Relaxed structures from a DFT study of B on Ge's site next to P on Ge's site in SiGe (F-43m)

They can include metastable forms and reference structures, such as a clean host or a free molecule. Learned potentials proposed many of the starting structures, and made any amorphous part.

A periodic cell (BGe126PSi128), relaxed in HSE06:
256
Lattice="-11.1025 11.1025 11.1025 11.1025 -11.1025 11.1025 11.1025 11.1025 -11.1025" pbc="T T T"
Si 9.716 9.714 -9.714
Ge 8.328 8.326 -8.324
Si 9.712 6.934 -6.935
Ge 5.551 13.879 -5.55
Ge 5.553 8.326 -5.55
Ge 11.104 8.325 -5.549
Ge 8.331 11.103 -5.547
Si 15.261 4.169 -4.153
Si 6.943 6.934 -4.166
Si 12.489 6.936 -4.159
Si 4.163 9.714 -4.162
Si 9.724 9.714 -4.153
Si 6.936 12.49 -4.159
Si 4.165 15.268 -4.159
Ge 5.559 5.53 -2.789
Ge 11.1 5.546 -2.777
Ge 2.778 8.323 -2.775
Ge 8.328 8.325 -2.774
Ge 5.544 11.104 -2.767
Ge 2.772 13.879 -2.77
Si 15.261 1.39 -1.39
Si 6.95 4.122 -1.427
Si 1.396 4.159 -1.393
Si 12.492 4.166 -1.386
Si 4.168 6.925 -1.398
Si 9.719 6.936 -1.388
Si 1.388 9.712 -1.383
Si 6.938 9.713 -1.387
Si 4.15 12.489 -1.373
Si 1.382 15.261 -1.378
Ge 0.005 2.777 -0.002
Ge 5.557 2.772 -0.01
Ge 11.1 2.774 -0.006
Ge 16.652 2.776 0.001
Ge 2.778 5.549 -0.002
Ge 8.326 5.529 -0.023
Ge 13.882 5.553 0.005
Ge 0.001 8.326 0.004
Ge 5.549 8.32 -0.005
Ge 11.106 8.328 0.005
Ge 2.754 11.104 0.024
Ge 8.325 11.104 0.001
Ge -0.005 13.872 0.016
Ge 5.548 13.884 -0.001
Ge 2.773 16.651 0.003
Ge 0 19.425 0.003
Si 1.402 1.387 1.375
Si 6.945 1.387 1.382
Si 12.488 1.39 1.383
Si 18.043 1.388 1.386
Si -1.385 4.166 1.39
Si 4.168 4.159 1.381
Si 9.724 4.169 1.384
Si 15.27 4.168 1.393
Si 1.39 6.938 1.388
Si 6.94 6.925 1.374
Si 12.514 6.959 1.39
Si -1.375 9.712 1.407
Si 4.16 9.711 1.389
Si 9.713 9.714 1.389
Si 1.35 12.48 1.429
Si 6.936 12.493 1.387
Si -1.411 15.215 1.424
Si 4.156 15.262 1.393
Si 1.377 18.028 1.393
Ge 13.876 -2.775 2.773
Ge 0.008 0.001 2.769
Ge 5.553 0 2.773
Ge 11.101 0 2.773
Ge 16.646 -0.001 2.768
Ge -2.775 2.777 2.776
Ge 2.774 2.781 2.773
Ge 8.331 2.78 2.773
Ge 13.879 2.776 2.775
Ge -0.012 5.567 2.778
Ge 5.549 5.55 2.773
Ge 11.116 5.564 2.777
Ge 2.77 8.331 2.78
Ge 8.324 8.319 2.77
Ge -2.797 8.398 2.821
Ge -0.061 11.119 2.843
Ge 5.548 11.103 2.778
Ge 11.1 11.103 2.777
Ge 2.765 13.874 2.782
Ge -0.015 16.633 2.784
Ge 5.548 16.653 2.774
Ge 2.77 19.423 2.774
Ge -2.772 13.805 2.862
Si 15.267 -4.163 4.162
Si 1.388 -1.39 4.163
Si 6.938 -1.393 4.162
Si 12.489 -1.387 4.163
Si 18.04 -1.387 4.163
Si -1.384 1.388 4.161
Si 4.162 1.39 4.161
Si 9.718 1.392 4.163
Si 15.264 1.388 4.166
Si -4.16 4.167 4.168
Si 1.381 4.173 4.162
Si 6.939 4.164 4.161
Si 12.503 4.175 4.166
Si 4.16 6.941 4.162
Si 9.715 6.939 4.164
Si -1.397 6.969 4.168
Si 1.372 9.714 4.163
Si 6.937 9.709 4.163
Si 4.157 12.489 4.17
Si 1.347 15.225 4.175
Si -4.164 15.261 4.164
Si 4.149 18.027 4.165
Si -4.004 9.904 4.323
Si -1.564 12.309 4.347
Ge 5.544 -2.784 5.549
Ge 2.775 0.001 5.55
Ge 8.327 -0.001 5.55
Ge -2.778 5.566 5.55
Ge -5.507 8.398 5.531
B -2.801 11.116 5.527
Ge -0.064 13.815 5.541
Ge 8.328 -5.553 5.551
Ge 11.111 -2.784 5.552
Ge 13.873 0 5.557
Ge -0.003 2.78 5.551
Ge 5.543 2.784 5.551
Ge 11.107 2.782 5.553
Ge 8.326 5.55 5.554
Ge 2.75 5.577 5.553
Ge 13.897 5.569 5.554
Ge 5.548 8.324 5.557
Ge 11.101 8.324 5.556
Ge -0.067 8.397 5.565
Ge 2.761 11.104 5.552
Ge 8.325 11.102 5.552
Ge -5.465 13.805 5.555
Ge 5.548 13.882 5.556
Ge -2.771 16.644 5.557
Ge 2.752 16.631 5.551
Si -1.587 9.894 6.74
Si -3.981 12.309 6.763
Si 9.718 -6.94 6.939
Si 6.939 -4.163 6.94
Si 12.504 -4.178 6.938
Si 4.163 -1.388 6.938
Si 9.718 -1.39 6.939
Si 1.387 1.39 6.938
Si 6.936 1.392 6.937
Si 12.483 1.389 6.949
Si -1.392 4.172 6.936
Si 4.15 4.179 6.936
Si 9.714 4.163 6.943
Si 6.937 6.933 6.947
Si 12.493 6.939 6.944
Si -4.159 6.969 6.931
Si 1.346 6.981 6.929
Si 4.156 9.718 6.936
Si 9.714 9.712 6.943
Si 1.369 12.492 6.94
Si 6.937 12.494 6.943
Si -6.904 15.215 6.917
Si -1.385 15.249 6.943
Si -6.92 9.712 6.953
Ge -0.078 11.092 8.25
Ge 8.328 -8.321 8.333
Ge 11.107 -5.554 8.328
Ge 5.551 -5.539 8.341
Ge 2.78 -2.775 8.331
Ge 8.331 -2.778 8.326
Ge 0.016 0.002 8.344
Ge 5.552 0 8.325
Ge 11.091 -0.002 8.342
Ge -2.777 2.78 8.325
Ge 2.77 2.784 8.324
Ge 8.324 2.772 8.332
Ge 5.546 5.543 8.34
Ge 11.102 5.548 8.332
Ge -5.55 5.567 8.316
Ge -0.007 5.566 8.321
Ge -8.324 8.326 8.329
Ge 2.762 8.333 8.321
Ge 8.327 8.319 8.336
Ge -2.763 8.397 8.261
Ge -5.484 11.119 8.266
Ge 5.548 11.103 8.326
Ge -2.787 13.815 8.264
Ge -8.312 13.871 8.323
Ge 2.769 13.876 8.325
Si 6.94 -6.927 9.728
Si 9.719 -4.164 9.718
Si 4.165 -4.143 9.739
Si 1.413 -1.39 9.741
Si 6.944 -1.384 9.713
Si -1.389 1.39 9.715
Si 4.164 1.393 9.708
Si 9.697 1.388 9.738
Si 6.94 4.148 9.734
Si -4.166 4.173 9.708
Si 1.381 4.174 9.709
Si -6.94 6.938 9.718
Si 4.155 6.946 9.71
Si 9.712 6.925 9.729
Si -1.399 6.981 9.674
Si -9.711 9.712 9.716
Si -4.164 9.714 9.699
Si 1.339 9.725 9.667
Si 6.938 9.716 9.715
Si -6.898 12.48 9.678
Si -1.387 12.492 9.697
Ge 8.329 -5.534 11.122
Ge 5.578 -2.756 11.13
Ge 2.809 0.02 11.136
Ge 8.314 -0.02 11.134
Ge -0.003 2.784 11.097
Ge 5.535 2.76 11.124
Ge 8.326 5.529 11.129
Ge -2.775 5.577 11.078
Ge 2.77 5.558 11.098
Ge -5.548 8.331 11.098
Ge -0.007 8.333 11.089
Ge 5.547 8.328 11.101
Ge -8.303 11.104 11.081
Ge -2.775 11.104 11.089
Ge 2.747 11.101 11.074
Ge 8.331 11.103 11.098
Si 6.952 -4.135 12.53
Si 1.381 1.393 12.492
Si 6.911 1.364 12.542
Si -1.392 4.179 12.477
Si 4.161 4.176 12.489
Si -4.166 6.941 12.487
Si 1.383 6.946 12.483
Si 6.937 6.94 12.492
Si -6.939 9.711 12.488
Si -1.391 9.718 12.484
Si 4.147 9.718 12.475
Si 4.231 -1.345 12.559
Ge 5.556 -5.546 13.884
Ge 2.802 -2.756 13.905
P 5.611 0 13.939
Ge -2.777 2.784 13.871
Ge 2.796 2.76 13.863
Ge 0.012 5.543 13.874
Ge 5.555 5.552 13.882
Ge -2.771 8.324 13.875
Si 4.214 1.364 15.239
Si 4.203 -4.135 15.279
Si 1.385 -1.384 15.272
Si -1.391 1.392 15.264
Si 1.406 4.148 15.268
Si -4.166 4.164 15.267
Si -1.381 6.933 15.265
Ge 2.806 -0.02 16.642
Ge 0.004 2.772 16.652
Ge 2.801 5.529 16.654
Si 1.411 1.388 18.025
Ge 0.014 -0.002 19.419
Si -1.379 1.389 20.811

A periodic cell (BGe126PSi128), relaxed in DD-r2SCAN (7.7% exact exchange):
256
Lattice="-11.077 11.077 11.077 11.077 -11.077 11.077 11.077 11.077 -11.077" pbc="T T T"
Si 9.693 9.692 -9.692
Ge 8.308 8.307 -8.305
Si 9.689 6.918 -6.919
Si 12.461 9.69 -6.924
Ge 5.54 8.307 -5.537
Ge 11.078 8.306 -5.536
Ge 8.311 11.077 -5.534
Ge 5.538 13.847 -5.537
Si 6.927 6.918 -4.156
Si 4.153 9.692 -4.152
Si 4.155 15.233 -4.15
Si 15.226 4.159 -4.144
Si 12.46 6.919 -4.149
Si 9.701 9.691 -4.144
Si 6.92 12.462 -4.15
Ge 5.546 5.518 -2.783
Ge 11.075 5.533 -2.771
Ge 2.771 8.304 -2.768
Ge 8.309 8.306 -2.767
Ge 5.531 11.078 -2.761
Ge 2.766 13.847 -2.764
Si 15.226 1.386 -1.386
Si 1.393 4.149 -1.39
Si 6.933 4.113 -1.423
Si 12.463 4.156 -1.383
Si 4.158 6.909 -1.395
Si 9.696 6.919 -1.385
Si 1.385 9.69 -1.38
Si 6.922 9.69 -1.384
Si 4.141 12.461 -1.371
Si 1.379 15.226 -1.376
Ge 0.005 2.77 -0.002
Ge 5.544 2.765 -0.009
Ge 11.075 2.767 -0.006
Ge 16.614 2.77 0.001
Ge 2.771 5.536 -0.002
Ge 8.307 5.517 -0.022
Ge 13.85 5.54 0.004
Ge 0.001 8.307 0.004
Ge 5.536 8.301 -0.005
Ge 11.08 8.308 0.005
Ge 2.748 11.078 0.023
Ge 8.306 11.078 0.001
Ge -0.005 13.84 0.015
Ge 5.535 13.852 -0.001
Ge 2.767 16.613 0.003
Ge 0 19.381 0.003
Si 1.398 1.384 1.372
Si 6.929 1.383 1.379
Si 12.459 1.386 1.38
Si 18.001 1.385 1.383
Si 4.158 4.15 1.378
Si -1.382 4.156 1.387
Si 9.701 4.159 1.38
Si 15.235 4.158 1.39
Si 1.387 6.922 1.385
Si 6.924 6.909 1.371
Si 12.483 6.942 1.386
Si -1.372 9.689 1.404
Si 4.151 9.688 1.385
Si 9.69 9.692 1.385
Si 1.348 12.452 1.425
Si 6.92 12.464 1.384
Si -1.407 15.181 1.419
Si 4.147 15.227 1.39
Si 1.374 17.986 1.39
Ge 13.844 -2.768 2.766
Ge 0.007 0.001 2.763
Ge 5.54 0 2.767
Ge 11.076 0 2.767
Ge 16.608 -0.001 2.762
Ge -2.769 2.77 2.77
Ge 2.767 2.775 2.767
Ge 8.312 2.773 2.767
Ge 13.847 2.77 2.769
Ge 5.536 5.537 2.767
Ge -0.011 5.553 2.771
Ge 11.09 5.55 2.77
Ge 2.764 8.311 2.773
Ge 8.305 8.3 2.763
Ge -2.789 8.377 2.814
Ge -0.059 11.092 2.835
Ge 5.535 11.077 2.771
Ge 11.074 11.077 2.771
Ge 2.759 13.842 2.776
Ge -0.014 16.595 2.777
Ge 5.536 16.614 2.768
Ge 2.764 19.378 2.768
Ge -2.766 13.775 2.853
Si 15.232 -4.153 4.152
Si 6.922 -1.39 4.152
Si 12.461 -1.384 4.153
Si 17.998 -1.384 4.153
Si -1.381 1.385 4.152
Si 4.153 1.387 4.151
Si 9.695 1.388 4.153
Si 15.229 1.385 4.156
Si -4.15 4.157 4.159
Si 1.378 4.163 4.152
Si 6.923 4.155 4.152
Si 12.474 4.165 4.156
Si 4.15 6.925 4.152
Si 9.693 6.923 4.154
Si -1.393 6.951 4.159
Si 1.369 9.692 4.154
Si 6.921 9.687 4.153
Si 4.147 12.46 4.16
Si -4.154 15.226 4.155
Si 1.345 15.19 4.165
Si 4.139 17.986 4.155
Si -3.994 9.876 4.314
Si -1.558 12.283 4.334
Ge 8.309 -5.54 5.539
Ge 5.532 -2.777 5.536
Ge 11.085 -2.777 5.539
Ge 2.769 0.001 5.537
Ge 8.308 -0.001 5.537
Ge 13.842 0 5.544
Ge -0.003 2.774 5.538
Ge 5.531 2.777 5.538
Ge 11.082 2.775 5.54
Ge 8.307 5.537 5.541
Ge -2.771 5.553 5.537
Ge 2.745 5.563 5.54
Ge 13.864 5.556 5.541
Ge 5.535 8.304 5.544
Ge 11.076 8.305 5.543
Ge -5.495 8.377 5.519
B -2.794 11.089 5.515
Ge 2.756 11.078 5.54
Ge 8.306 11.076 5.539
Ge -5.455 13.775 5.543
Ge -0.062 13.785 5.529
Ge 5.535 13.85 5.544
Ge -2.765 16.606 5.544
Ge 2.746 16.594 5.539
Ge -0.064 8.375 5.551
Si -1.579 9.867 6.729
Si -3.975 12.283 6.751
Si 9.696 -6.924 6.924
Si 6.923 -4.154 6.924
Si 12.475 -4.168 6.922
Si 4.154 -1.385 6.922
Si 9.695 -1.387 6.923
Si 1.384 1.386 6.923
Si 6.92 1.388 6.921
Si 12.455 1.385 6.933
Si -1.388 4.162 6.92
Si 4.14 4.168 6.92
Si 9.692 4.153 6.927
Si 6.922 6.917 6.931
Si 12.464 6.923 6.928
Si -4.15 6.951 6.916
Si 1.344 6.964 6.913
Si -6.905 9.689 6.937
Si 4.147 9.696 6.921
Si 9.692 9.69 6.927
Si 1.367 12.463 6.925
Si 6.921 12.465 6.927
Si -6.889 15.181 6.902
Si -1.382 15.214 6.927
Ge -2.757 8.375 8.244
Ge -5.474 11.092 8.249
Ge -0.075 11.067 8.233
Ge -2.78 13.785 8.246
Ge 8.308 -8.302 8.313
Ge 5.539 -5.527 8.321
Ge 11.081 -5.542 8.309
Ge 2.773 -2.769 8.311
Ge 8.312 -2.772 8.307
Ge 0.015 0.002 8.324
Ge 5.539 0 8.306
Ge 11.066 -0.002 8.322
Ge -2.77 2.774 8.306
Ge 2.764 2.777 8.305
Ge 8.305 2.766 8.312
Ge 5.533 5.531 8.32
Ge 11.077 5.535 8.313
Ge -5.537 5.553 8.297
Ge -0.007 5.552 8.302
Ge -8.305 8.307 8.31
Ge 2.756 8.314 8.302
Ge 8.308 8.3 8.317
Ge 5.535 11.077 8.307
Ge -8.294 13.84 8.304
Ge 2.762 13.844 8.306
Si 1.337 9.702 9.646
Si 6.924 -6.912 9.706
Si 9.697 -4.154 9.696
Si 4.155 -4.135 9.715
Si 1.409 -1.388 9.717
Si 6.928 -1.381 9.69
Si -1.386 1.386 9.693
Si 4.154 1.389 9.686
Si 9.676 1.385 9.715
Si 6.924 4.14 9.71
Si -4.156 4.163 9.686
Si 1.378 4.164 9.687
Si -6.924 6.922 9.696
Si 4.146 6.93 9.688
Si 9.69 6.909 9.707
Si -1.395 6.964 9.652
Si -9.688 9.69 9.693
Si -4.155 9.692 9.678
Si 6.922 9.693 9.692
Si -6.884 12.452 9.657
Si -1.384 12.463 9.675
Ge 2.741 11.075 11.05
Ge 8.31 -5.521 11.096
Ge 5.564 -2.751 11.103
Ge 2.8 0.019 11.109
Ge 8.296 -0.02 11.107
Ge -0.003 2.777 11.072
Ge 5.523 2.754 11.097
Ge 2.764 5.545 11.072
Ge 8.307 5.517 11.102
Ge -2.769 5.563 11.053
Ge -5.535 8.311 11.073
Ge -0.007 8.314 11.064
Ge 5.535 8.309 11.075
Ge -8.285 11.078 11.057
Ge -2.769 11.078 11.064
Ge 8.312 11.077 11.073
Si -1.388 4.168 12.449
Si 4.138 9.696 12.446
Si 6.935 -4.127 12.501
Si 4.217 -1.345 12.526
Si 1.378 1.389 12.463
Si 6.898 1.363 12.51
Si 4.152 4.166 12.46
Si -4.156 6.925 12.459
Si 1.379 6.93 12.455
Si 6.921 6.924 12.463
Si -6.923 9.688 12.459
Si -1.388 9.696 12.455
Ge -2.771 2.777 13.839
Ge 2.788 2.754 13.832
Ge 0.011 5.531 13.842
Ge -2.765 8.304 13.844
Ge 5.543 -5.534 13.852
Ge 2.794 -2.751 13.872
P 5.597 0 13.905
Ge 5.542 5.539 13.85
Si 4.192 -4.127 15.244
Si 1.382 -1.381 15.237
Si -1.388 1.388 15.229
Si 4.201 1.363 15.207
Si 1.402 4.14 15.233
Si -4.157 4.155 15.232
Si -1.378 6.917 15.23
Ge 2.798 -0.019 16.605
Ge 0.004 2.766 16.614
Ge 2.794 5.517 16.616
Si 1.406 1.385 17.984
Ge 0.013 -0.002 19.375
Si -1.376 1.385 20.763

A periodic cell (BGe126PSi128), relaxed in r2SCAN:
256
Lattice="-11.0935 11.0935 11.0935 11.0935 -11.0935 11.0935 11.0935 11.0935 -11.0935" pbc="T T T"
Si 9.707 9.706 -9.706
Ge 8.32 8.32 -8.317
Si 9.703 6.928 -6.929
Si 12.479 9.705 -6.934
Ge 5.548 8.32 -5.545
Ge 11.094 8.318 -5.544
Ge 8.323 11.094 -5.542
Ge 5.546 13.868 -5.545
Si 15.248 4.165 -4.15
Si 6.936 6.928 -4.162
Si 12.478 6.929 -4.156
Si 4.159 9.706 -4.158
Si 9.715 9.706 -4.15
Si 6.93 12.48 -4.155
Si 4.161 15.256 -4.156
Ge 5.553 5.526 -2.787
Ge 11.091 5.541 -2.775
Ge 2.775 8.316 -2.772
Ge 8.321 8.318 -2.771
Ge 5.539 11.095 -2.765
Ge 2.77 13.868 -2.768
Si 15.248 1.388 -1.388
Si 6.943 4.119 -1.425
Si 1.394 4.155 -1.391
Si 12.481 4.162 -1.385
Si 4.164 6.919 -1.397
Si 9.71 6.929 -1.387
Si 1.386 9.704 -1.382
Si 6.932 9.705 -1.386
Si 4.146 12.479 -1.372
Si 1.38 15.249 -1.377
Si 4.159 18.026 -1.383
Ge 0.004 2.774 -0.002
Ge 5.552 2.769 -0.009
Ge 11.091 2.771 -0.006
Ge 16.638 2.774 0.001
Ge 2.775 5.544 -0.002
Ge 8.319 5.525 -0.022
Ge 13.87 5.548 0.004
Ge 0 8.319 0.004
Ge 5.544 8.313 -0.005
Ge 11.096 8.32 0.005
Ge 2.751 11.095 0.024
Ge 8.317 11.094 0.001
Ge -0.005 13.86 0.015
Ge 5.543 13.872 -0.001
Ge 2.77 16.638 0.003
Ge -0.001 19.41 0.003
Si 1.399 1.386 1.375
Si 6.938 1.385 1.381
Si 12.477 1.388 1.383
Si 18.028 1.387 1.386
Si -1.384 4.162 1.389
Si 4.164 4.156 1.38
Si 9.715 4.165 1.382
Si 15.257 4.164 1.392
Si 1.389 6.932 1.387
Si 6.934 6.919 1.373
Si 12.501 6.952 1.388
Si -1.374 9.704 1.406
Si 4.156 9.703 1.388
Si 9.704 9.706 1.388
Si 1.35 12.47 1.428
Si 6.929 12.482 1.387
Si -1.41 15.203 1.422
Si 4.152 15.249 1.392
Si 1.375 18.013 1.392
Ge 13.864 -2.772 2.771
Ge 0.007 0.001 2.767
Ge 5.547 0 2.771
Ge 11.092 0 2.771
Ge 16.632 -0.001 2.767
Ge -2.774 2.774 2.774
Ge 2.771 2.779 2.771
Ge 8.324 2.777 2.771
Ge 13.867 2.774 2.773
Ge 5.544 5.545 2.771
Ge -0.012 5.561 2.776
Ge 11.106 5.558 2.775
Ge 2.767 8.324 2.777
Ge 8.316 8.312 2.768
Ge -2.794 8.389 2.818
Ge -0.06 11.109 2.84
Ge 5.543 11.093 2.776
Ge 11.09 11.094 2.775
Ge 2.763 13.863 2.78
Ge -0.015 16.619 2.782
Ge 5.543 16.639 2.772
Ge 2.767 19.407 2.772
Ge -2.771 13.795 2.858
Si 15.254 -4.159 4.159
Si 6.931 -1.392 4.159
Si 12.479 -1.386 4.16
Si 18.025 -1.386 4.16
Si -1.384 1.387 4.158
Si 4.158 1.389 4.158
Si 9.709 1.39 4.159
Si 15.251 1.387 4.163
Si -4.157 4.163 4.165
Si 1.379 4.17 4.159
Si 6.933 4.161 4.158
Si 12.492 4.171 4.162
Si 4.156 6.935 4.159
Si 9.707 6.933 4.16
Si -1.395 6.962 4.165
Si 1.37 9.706 4.16
Si 6.931 9.701 4.16
Si 4.153 12.479 4.167
Si -4.161 15.248 4.161
Si 1.346 15.213 4.171
Si 6.93 15.254 4.161
Si 4.145 18.013 4.162
Si -4.001 9.892 4.321
Si -1.561 12.301 4.341
Ge 8.321 -5.548 5.547
Ge 5.539 -2.781 5.545
Ge 11.101 -2.781 5.548
Ge 2.772 0.001 5.546
Ge 8.32 -0.001 5.546
Ge -0.003 2.778 5.547
Ge 5.538 2.782 5.546
Ge 11.098 2.779 5.548
Ge 8.319 5.545 5.549
Ge -2.776 5.561 5.546
Ge 2.748 5.572 5.548
Ge 13.884 5.564 5.55
Ge -5.503 8.389 5.528
B -2.798 11.106 5.524
Ge 2.759 11.094 5.548
Ge 8.317 11.093 5.548
Ge -0.063 13.805 5.537
Ge 2.75 16.618 5.547
Ge 13.862 0 5.552
Ge 5.543 8.317 5.552
Ge 11.092 8.317 5.552
Ge -0.065 8.388 5.56
Ge -5.464 13.795 5.551
Ge 5.543 13.87 5.552
Ge -2.77 16.631 5.552
Si -1.583 9.882 6.739
Si -3.981 12.301 6.76
Si 9.709 -6.934 6.934
Si 6.932 -4.16 6.935
Si 12.493 -4.174 6.932
Si 4.159 -1.387 6.932
Si 9.709 -1.389 6.934
Si 1.386 1.389 6.933
Si 6.93 1.391 6.931
Si 12.473 1.388 6.943
Si -1.391 4.168 6.931
Si 4.146 4.175 6.931
Si 9.706 4.159 6.938
Si 6.931 6.927 6.941
Si 12.482 6.933 6.939
Si -4.156 6.962 6.927
Si 1.345 6.974 6.924
Si -6.915 9.704 6.947
Si 4.152 9.71 6.931
Si 9.705 9.704 6.937
Si 1.368 12.481 6.935
Si 6.931 12.484 6.937
Si -6.9 15.203 6.912
Si -1.385 15.236 6.937
Ge -0.076 11.083 8.246
Ge 8.32 -8.314 8.326
Ge 5.546 -5.535 8.334
Ge 11.097 -5.55 8.321
Ge 2.777 -2.773 8.324
Ge 8.323 -2.776 8.32
Ge 0.015 0.002 8.337
Ge 5.547 0 8.318
Ge 11.082 -0.002 8.335
Ge -2.775 2.778 8.319
Ge 2.767 2.781 8.318
Ge 8.317 2.77 8.325
Ge 5.541 5.539 8.333
Ge 11.093 5.544 8.326
Ge -5.546 5.561 8.31
Ge -0.007 5.561 8.314
Ge -8.318 8.319 8.322
Ge 2.759 8.326 8.315
Ge 8.32 8.312 8.33
Ge -2.762 8.388 8.257
Ge -5.482 11.108 8.261
Ge 5.543 11.093 8.32
Ge -2.785 13.805 8.259
Ge -8.306 13.86 8.317
Ge 2.766 13.864 8.319
Si 6.934 -6.922 9.72
Si 9.71 -4.16 9.71
Si 4.16 -4.142 9.73
Si 1.41 -1.39 9.732
Si 6.938 -1.383 9.705
Si -1.389 1.389 9.708
Si 4.16 1.391 9.701
Si 9.689 1.388 9.729
Si 6.934 4.146 9.725
Si -4.163 4.17 9.701
Si 1.379 4.17 9.701
Si 4.152 6.94 9.703
Si 9.704 6.919 9.721
Si -1.398 6.974 9.667
Si -9.703 9.704 9.708
Si -4.162 9.706 9.692
Si 1.339 9.716 9.661
Si 6.931 9.707 9.707
Si -6.894 12.47 9.671
Si -1.387 12.481 9.69
Ge 8.322 -5.529 11.113
Ge 5.571 -2.755 11.12
Ge 2.804 0.019 11.126
Ge 8.308 -0.02 11.123
Ge -0.004 2.781 11.089
Ge 5.531 2.758 11.113
Ge 8.319 5.525 11.119
Ge -2.773 5.572 11.07
Ge 2.767 5.553 11.089
Ge -5.544 8.324 11.089
Ge -0.007 8.326 11.081
Ge 5.543 8.321 11.092
Ge -8.298 11.095 11.073
Ge -2.774 11.094 11.081
Ge 2.745 11.092 11.066
Ge 8.324 11.094 11.09
Si 6.945 -4.133 12.52
Si 4.223 -1.347 12.544
Si 1.379 1.391 12.481
Si 6.908 1.365 12.529
Si -1.391 4.175 12.468
Si 4.157 4.172 12.479
Si -4.163 6.935 12.478
Si 1.381 6.94 12.474
Si 6.931 6.934 12.482
Si -6.934 9.703 12.478
Si -1.391 9.71 12.474
Si 4.144 9.71 12.465
Ge 5.551 -5.542 13.873
Ge 2.798 -2.755 13.893
P 5.604 0 13.926
Ge -2.775 2.781 13.86
Ge 2.792 2.758 13.852
Ge 0.011 5.539 13.863
Ge 5.55 5.547 13.871
Ge -2.77 8.317 13.865
Si 4.207 1.365 15.23
Si 4.198 -4.133 15.267
Si 1.383 -1.383 15.26
Si -1.39 1.39 15.252
Si 1.403 4.146 15.256
Si -1.38 6.927 15.253
Ge 2.802 -0.02 16.63
Ge 0.003 2.77 16.639
Ge 2.797 5.525 16.641
Si 1.408 1.387 18.011
Ge 0.013 -0.002 19.403
Si -1.379 1.388 20.794
